Relaxed structures from a DFT study of RuCl2 adsorbed on Ru(0001)

They can include metastable forms and reference structures, such as a clean host or a free molecule. Learned potentials proposed many of the starting structures, and made any amorphous part.

A slab (Cl2Ru65), relaxed in rev-vdW-DF2 with the first 32 atoms held:
67
Lattice="10.8425 0 0 -5.4212 9.3898 0 0 0 22.5" pbc="T T F"
Ru 0 1.565 6
Ru 2.711 1.565 6
Ru 5.421 1.565 6
Ru 8.132 1.565 6
Ru -1.355 3.912 6
Ru 1.355 3.912 6
Ru 4.066 3.912 6
Ru 6.777 3.912 6
Ru -2.711 6.26 6
Ru 0 6.26 6
Ru 2.711 6.26 6
Ru 5.421 6.26 6
Ru -4.066 8.607 6
Ru -1.355 8.607 6
Ru 1.355 8.607 6
Ru 4.066 8.607 6
Ru 1.355 0.783 8.138
Ru 4.066 0.783 8.138
Ru 6.777 0.783 8.138
Ru 9.487 0.783 8.138
Ru 0 3.13 8.138
Ru 2.711 3.13 8.138
Ru 5.421 3.13 8.138
Ru 8.132 3.13 8.138
Ru -1.355 5.477 8.138
Ru 1.355 5.477 8.138
Ru 4.066 5.477 8.138
Ru 6.777 5.477 8.138
Ru -2.711 7.825 8.138
Ru 0 7.825 8.138
Ru 2.711 7.825 8.138
Ru 5.421 7.825 8.138
Ru 0.003 1.55 10.244
Ru 2.725 6.264 10.244
Ru 2.711 1.574 10.284
Ru 5.425 1.563 10.263
Ru 8.137 1.568 10.267
Ru -1.347 3.907 10.283
Ru 1.357 3.911 10.273
Ru 4.059 3.908 10.284
Ru 6.778 3.909 10.271
Ru -2.708 6.259 10.273
Ru 0.009 6.255 10.283
Ru 5.433 6.257 10.276
Ru -4.058 8.599 10.276
Ru -1.351 8.607 10.272
Ru 1.356 8.601 10.267
Ru 4.065 8.608 10.257
Ru 1.347 0.743 12.323
Ru 4.068 0.769 12.327
Ru 6.772 0.785 12.327
Ru 9.496 0.797 12.326
Ru 5.434 3.135 12.327
Ru 8.104 3.097 12.335
Ru 4.096 5.504 12.323
Ru 6.755 5.474 12.326
Ru -2.719 7.846 12.326
Ru 2.703 7.81 12.326
Ru 5.408 7.832 12.326
Ru 0.014 7.866 12.335
Ru -0.122 3.007 12.383
Ru 2.751 3.106 12.413
Ru -1.38 5.492 12.405
Ru 1.4 5.644 12.383
Ru 0.753 4.261 14.181
Cl 2.667 3.153 14.836
Cl -1.17 5.369 14.849
